Relaxed structures: Im-3m W(100) on Pm-3m ZrRu(100)

1 cell of W(100) on 1 of ZrRu(100), with [010] along [010]; the film is strained by +3.0% and +3.0% in the plane and −2.1% along its normal. The learned potential PET-MAD placed the film on the substrate, for up to three pairs of terminations. DFT then relaxed up to 6 Å on each side of the interface, with the rest of the substrate held and the rest of the film rigid, and the same atoms of each slab alone.

The interface (Ru4W8Zr4), relaxed in r2SCAN+rVV10:
16
Lattice="3.2541 0 0 0 3.2541 0 0 0 38.4" pbc="T T F"
Zr 0 0.003 7.434
Ru 1.626 1.625 8.986
Zr 0.004 0.003 10.679
Ru 1.627 1.627 12.3
Zr 0 0.001 13.899
Ru 1.629 1.629 15.551
Zr 0.003 0.004 17.13
Ru 1.63 1.631 18.773
W 0.005 0.006 20.315
W 1.632 1.633 21.808
W 0.006 0.007 23.373
W 1.633 1.634 24.895
W 0.006 0.007 26.463
W 1.633 1.635 27.963
W 0.009 0.009 29.601
W 1.639 1.635 30.915

The strained slab of Im-3m W(100) alone (W8), relaxed in r2SCAN+rVV10:
8
Lattice="3.2541 0 0 0 3.2541 0 0 0 24" pbc="T T F"
W 0.012 0.015 6.78
W 1.638 1.642 8.105
W 0.011 0.015 9.696
W 1.638 1.642 11.216
W 0.011 0.015 12.789
W 1.638 1.643 14.289
W 0.013 0.017 15.926
W 1.644 1.643 17.24

The interface (Ru4W8Zr4), relaxed in r2SCAN+rVV10:
16
Lattice="3.2541 0 0 0 3.2541 0 0 0 38.4" pbc="T T F"
Ru 1.625 1.621 7.481
Zr 3.253 3.247 8.734
Ru 1.626 1.624 10.467
Zr 0 0 12.025
Ru 1.631 1.628 13.694
Zr 0.008 0.002 15.286
Ru 1.636 1.63 16.913
Zr 0.011 0.004 18.527
W 1.639 1.632 20.316
W 0.013 0.006 21.79
W 1.641 1.633 23.388
W 0.015 0.007 24.9
W 1.642 1.634 26.477
W 0.015 0.008 27.977
W 1.644 1.635 29.614
W 0.021 0.008 30.928
